Relaxed structures: Fm-3m Pt(100) on P63/mmc NiAs(10-11)

11 cells of Pt(100) on 4 of NiAs(10-11), with [013] along [2-1-1-3]; the film is strained by +1.7% and −2.3% in the plane and +0.5% along its normal. The learned potential PET-MAD placed the film on the substrate, for up to three pairs of terminations. DFT then relaxed up to 6 Å on each side of the interface, with the rest of the substrate held and the rest of the film rigid, and the same atoms of each slab alone.

The interface (As40Ni40Pt66), relaxed in r2SCAN+rVV10:
146
Lattice="1.7967 5.8887 0 -12.5771 5.8887 0 0 0 38.4" pbc="T T F"
Ni -5.389 3.831 7.538
Ni -1.796 3.831 7.538
Ni -10.78 9.72 7.538
Ni -7.186 9.72 7.538
As 0.002 0.102 7.964
As -8.982 5.99 7.964
As -5.388 5.99 7.964
As -1.795 5.99 7.964
Ni -1.795 1.499 8.483
Ni -10.778 7.388 8.483
Ni -7.185 7.388 8.483
Ni -3.591 7.388 8.483
As -3.594 3.025 8.574
As -0.001 3.025 8.574
As -8.984 8.914 8.574
As -5.391 8.914 8.574
Ni -10.785 5.223 9.642
Ni -7.191 5.223 9.642
Ni -3.598 5.223 9.642
Ni -0.004 5.223 9.642
As -1.795 1.429 10.818
As -10.779 7.318 10.818
As -7.185 7.318 10.818
As -3.592 7.318 10.818
Ni -3.591 3.084 10.975
Ni 0.003 3.084 10.975
Ni -8.981 8.973 10.975
Ni -5.388 8.973 10.975
As -8.984 4.699 11.173
As -5.39 4.699 11.173
As -1.797 4.699 11.173
As -10.781 10.588 11.173
Ni 0 0.955 12.292
Ni -8.984 6.843 12.292
Ni -5.39 6.843 12.292
Ni -1.797 6.843 12.292
As -3.594 3.112 13.393
As 0 3.112 13.393
As -8.984 9.001 13.393
As -5.39 9.001 13.393
Ni -8.984 4.721 13.613
Ni -5.39 4.721 13.613
Ni -1.797 4.721 13.613
Ni -10.78 10.61 13.613
As -10.78 6.331 13.833
As -7.187 6.331 13.833
As -3.594 6.331 13.833
As 0 6.331 13.833
Ni -5.395 2.58 14.903
Ni -1.793 2.607 14.933
Ni -10.768 8.479 14.946
Ni -7.19 8.471 14.93
As -1.785 4.781 16.024
As -8.984 4.702 16.078
As -5.389 4.703 16.064
As -10.777 10.63 16.053
Ni -10.766 6.306 16.235
Ni -7.175 6.278 16.183
Ni 0.007 6.334 16.21
Ni -3.628 6.343 16.266
As 0.009 2.047 16.421
As -3.601 2.058 16.398
As -5.393 7.984 16.426
As -8.962 7.928 16.469
Ni -3.531 4.2 17.566
Ni -0.007 4.203 17.6
Ni -8.982 10.067 17.612
Ni -7.22 4.224 17.672
Ni 0.05 1.837 18.7
Ni -3.664 1.967 18.679
Ni -5.204 7.664 18.672
Ni -9.006 7.79 18.749
As -7.158 6.353 18.772
As -1.775 3.392 18.928
As -3.464 6.121 18.944
As -10.716 6.198 18.86
As -0.068 6.269 18.981
As -10.789 9.404 19.025
As -5.423 3.519 19.111
As -6.977 9.549 19.469
Pt -4.808 5.973 20.944
Pt -1.875 6.447 20.86
Pt -10.747 7.646 20.908
Pt -10.294 4.935 20.992
Pt -7.527 5.455 21.018
Pt -0.883 1.171 21.105
Pt -4.119 3.292 21.116
Pt -7.999 8.096 21.131
Pt -5.173 8.676 21.066
Pt -1.384 3.826 21.18
Pt 1.341 4.437 21.156
Pt -3.551 7.562 23.021
Pt -2.607 2.211 23.092
Pt 0.22 2.74 23.106
Pt -5.81 4.384 23.059
Pt -3.054 4.942 23.06
Pt -0.282 5.456 23.09
Pt -11.814 5.993 23.084
Pt -9.104 6.54 23.078
Pt -6.307 7.045 23.064
Pt -9.588 9.197 23.097
Pt -6.803 9.756 23.084
Pt -0.93 1.16 25.042
Pt -4.202 3.304 25.037
Pt -1.423 3.84 25.041
Pt -7.445 5.448 25.034
Pt -4.677 5.987 25.031
Pt -1.918 6.516 25.046
Pt -7.934 8.129 25.043
Pt -5.162 8.658 25.03
Pt -11.211 10.268 25.042
Pt -10.222 4.915 25.051
Pt -10.717 7.592 25.059
Pt -2.554 2.236 26.99
Pt 0.223 2.771 26.99
Pt -5.821 4.377 26.99
Pt -3.044 4.912 26.99
Pt -0.268 5.448 26.99
Pt -11.865 5.983 26.99
Pt -9.088 6.518 26.99
Pt -6.311 7.054 26.99
Pt -3.534 7.589 26.99
Pt -9.578 9.195 26.99
Pt -6.801 9.73 26.99
Pt -0.92 1.164 28.958
Pt -4.187 3.305 28.958
Pt -1.41 3.841 28.958
Pt -10.23 4.911 28.958
Pt -7.454 5.447 28.958
Pt -4.677 5.982 28.958
Pt -1.9 6.517 28.958
Pt -10.72 7.588 28.958
Pt -7.944 8.123 28.958
Pt -5.167 8.659 28.958
Pt -11.21 10.265 28.958
Pt -2.553 2.237 30.879
Pt 0.223 2.772 30.879
Pt -5.82 4.378 30.879
Pt -3.043 4.913 30.879
Pt -0.267 5.449 30.879
Pt -11.864 5.984 30.879
Pt -9.087 6.519 30.879
Pt -6.31 7.055 30.879
Pt -3.533 7.59 30.879
Pt -9.577 9.196 30.879
Pt -6.8 9.731 30.879

The strained slab of Fm-3m Pt(100) alone (Pt66), relaxed in r2SCAN+rVV10:
66
Lattice="1.7967 5.8887 0 -12.5771 5.8887 0 0 0 23.04" pbc="T T F"
Pt -0.904 1.129 6.671
Pt -4.17 3.271 6.671
Pt -1.394 3.806 6.671
Pt -10.214 4.877 6.671
Pt -7.437 5.412 6.671
Pt -4.661 5.947 6.671
Pt -1.884 6.483 6.671
Pt -10.704 7.553 6.671
Pt -7.928 8.089 6.671
Pt -5.151 8.624 6.671
Pt -11.194 10.23 6.671
Pt -2.538 2.199 8.588
Pt 0.239 2.735 8.588
Pt -5.805 4.341 8.587
Pt -3.028 4.876 8.587
Pt -0.251 5.411 8.588
Pt -11.848 5.947 8.588
Pt -9.071 6.482 8.587
Pt -6.295 7.017 8.587
Pt -3.518 7.553 8.587
Pt -9.561 9.159 8.588
Pt -6.784 9.694 8.587
Pt -0.905 1.128 10.542
Pt -4.172 3.269 10.542
Pt -1.395 3.804 10.542
Pt -10.215 4.875 10.542
Pt -7.438 5.41 10.542
Pt -4.662 5.946 10.542
Pt -1.885 6.481 10.542
Pt -10.705 7.552 10.542
Pt -7.928 8.087 10.542
Pt -5.152 8.622 10.542
Pt -11.195 10.228 10.542
Pt -2.538 2.198 12.501
Pt 0.239 2.733 12.501
Pt -5.805 4.339 12.501
Pt -3.028 4.875 12.501
Pt -0.251 5.41 12.501
Pt -11.848 5.945 12.501
Pt -9.072 6.481 12.501
Pt -6.295 7.016 12.501
Pt -3.518 7.551 12.501
Pt -9.562 9.157 12.501
Pt -6.785 9.693 12.501
Pt -0.904 1.126 14.47
Pt -4.171 3.268 14.47
Pt -1.394 3.803 14.47
Pt -10.214 4.873 14.47
Pt -7.437 5.409 14.47
Pt -4.661 5.944 14.47
Pt -1.884 6.479 14.47
Pt -10.704 7.55 14.47
Pt -7.927 8.085 14.47
Pt -5.151 8.621 14.47
Pt -11.194 10.227 14.47
Pt -2.537 2.199 16.39
Pt 0.24 2.734 16.39
Pt -5.804 4.34 16.39
Pt -3.027 4.875 16.39
Pt -0.251 5.411 16.39
Pt -11.848 5.946 16.39
Pt -9.071 6.482 16.39
Pt -6.294 7.017 16.39
Pt -3.517 7.552 16.39
Pt -9.561 9.158 16.39
Pt -6.784 9.694 16.39

The interface (As40Ni40Pt66), relaxed in r2SCAN+rVV10:
146
Lattice="1.7967 5.8887 0 -12.5771 5.8887 0 0 0 38.4" pbc="T T F"
As -0.002 0.065 7.579
As -8.985 5.954 7.579
As -5.392 5.954 7.579
As -1.798 5.954 7.579
Ni -1.798 1.597 8.032
As -3.595 3.06 7.971
As -0.001 3.06 7.971
Ni -10.782 7.486 8.032
Ni -7.189 7.486 8.032
Ni -3.595 7.486 8.032
As -8.985 8.949 7.971
As -5.391 8.949 7.971
Ni -10.784 5.225 9.083
Ni -7.19 5.225 9.083
Ni -3.597 5.225 9.083
Ni -0.003 5.225 9.083
As -1.796 1.436 10.29
As -10.779 7.325 10.29
As -7.186 7.325 10.29
As -3.592 7.325 10.29
Ni -3.593 3.064 10.421
Ni 0.001 3.064 10.421
Ni -8.983 8.953 10.421
Ni -5.389 8.953 10.421
As -8.984 4.718 10.584
As -5.391 4.718 10.584
As -1.797 4.718 10.584
As -10.781 10.607 10.584
Ni -0.002 0.958 11.799
Ni -8.985 6.847 11.799
Ni -5.392 6.847 11.799
Ni -1.798 6.847 11.799
As -3.594 3.112 12.843
As 0 3.112 12.843
As -8.984 9.001 12.843
As -5.39 9.001 12.843
Ni -8.984 4.721 13.063
Ni -5.39 4.721 13.063
Ni -1.797 4.721 13.063
Ni -10.78 10.61 13.063
As -10.78 6.331 13.283
As -7.187 6.331 13.283
As -3.594 6.331 13.283
As 0 6.331 13.283
Ni -5.367 2.577 14.365
Ni -1.771 2.612 14.406
Ni -10.816 8.5 14.407
Ni -7.213 8.518 14.415
As -1.764 4.741 15.48
As -9.04 4.781 15.508
As -10.781 10.657 15.509
As -5.385 4.596 15.617
Ni -7.079 6.296 15.569
Ni -3.709 6.289 15.622
Ni -0.046 6.344 15.65
Ni -10.767 6.348 15.705
As -3.617 2.088 15.943
As -8.997 7.999 15.9
As -5.374 8.034 15.923
As -0.011 2.053 15.994
Ni -3.376 4.205 17.063
Ni 0.09 4.19 17.088
Ni -7.382 4.269 17.067
Ni -9.09 10.11 17.122
As -7.047 6.473 17.859
As -3.717 6.332 17.985
As -0.14 6.387 18.011
Ni -8.889 7.877 18.249
Ni -3.843 2.067 18.296
Ni -5.135 8.14 18.336
Ni -0.103 1.965 18.414
As -10.644 6.295 18.388
As -10.789 9.136 18.67
As -7.148 9.293 18.862
Ni -10.869 11.321 18.927
As -1.944 3.267 18.968
Ni -1.964 5.488 19.039
Ni -8.536 5.617 19.295
As -5.315 3.64 19.395
Ni -5.476 5.96 19.382
Pt -7.27 7.471 20.835
Pt -3.482 2.697 20.864
Pt -10.037 6.957 20.894
Pt -0.573 3.28 20.982
Pt -3.705 5.393 21.008
Pt -4.547 7.958 20.965
Pt -10.482 9.676 20.974
Pt -0.168 0.636 21.093
Pt -6.843 4.769 21.126
Pt -7.821 10.126 21.088
Pt -1.001 5.992 21.172
Pt -5.067 3.764 22.979
Pt -2.274 4.302 23.018
Pt -11.111 5.374 23.024
Pt -8.36 5.922 23.01
Pt -5.571 6.429 22.971
Pt -2.784 7.003 23.013
Pt -11.583 8.06 23.017
Pt -8.867 8.548 22.989
Pt -6.108 9.074 23.038
Pt -1.794 1.679 23.057
Pt 0.512 4.845 23.064
Pt -0.161 0.563 24.997
Pt -3.454 2.71 24.972
Pt -0.657 3.242 24.99
Pt -6.703 4.833 24.968
Pt -3.941 5.375 24.968
Pt -1.161 5.923 24.996
Pt -9.966 6.979 24.99
Pt -7.201 7.503 24.982
Pt -4.426 8.044 24.961
Pt -10.455 9.656 24.983
Pt -7.688 10.188 24.979
Pt -1.807 1.628 26.932
Pt -5.073 3.769 26.932
Pt -2.296 4.304 26.932
Pt 0.48 4.84 26.932
Pt -11.117 5.375 26.932
Pt -8.34 5.91 26.932
Pt -5.563 6.446 26.932
Pt -2.787 6.981 26.932
Pt -11.607 8.052 26.932
Pt -8.83 8.587 26.932
Pt -6.053 9.122 26.932
Pt -0.172 0.556 28.9
Pt -3.439 2.697 28.9
Pt -0.662 3.233 28.9
Pt -6.706 4.839 28.9
Pt -3.929 5.374 28.9
Pt -1.152 5.909 28.9
Pt -9.973 6.98 28.9
Pt -7.196 7.515 28.9
Pt -4.419 8.051 28.9
Pt -10.463 9.657 28.9
Pt -7.686 10.192 28.9
Pt -1.806 1.629 30.821
Pt -5.072 3.77 30.821
Pt -2.296 4.305 30.821
Pt 0.481 4.841 30.821
Pt -11.116 5.376 30.821
Pt -8.339 5.911 30.821
Pt -5.562 6.447 30.821
Pt -2.786 6.982 30.821
Pt -11.606 8.053 30.821
Pt -8.829 8.588 30.821
Pt -6.052 9.123 30.821
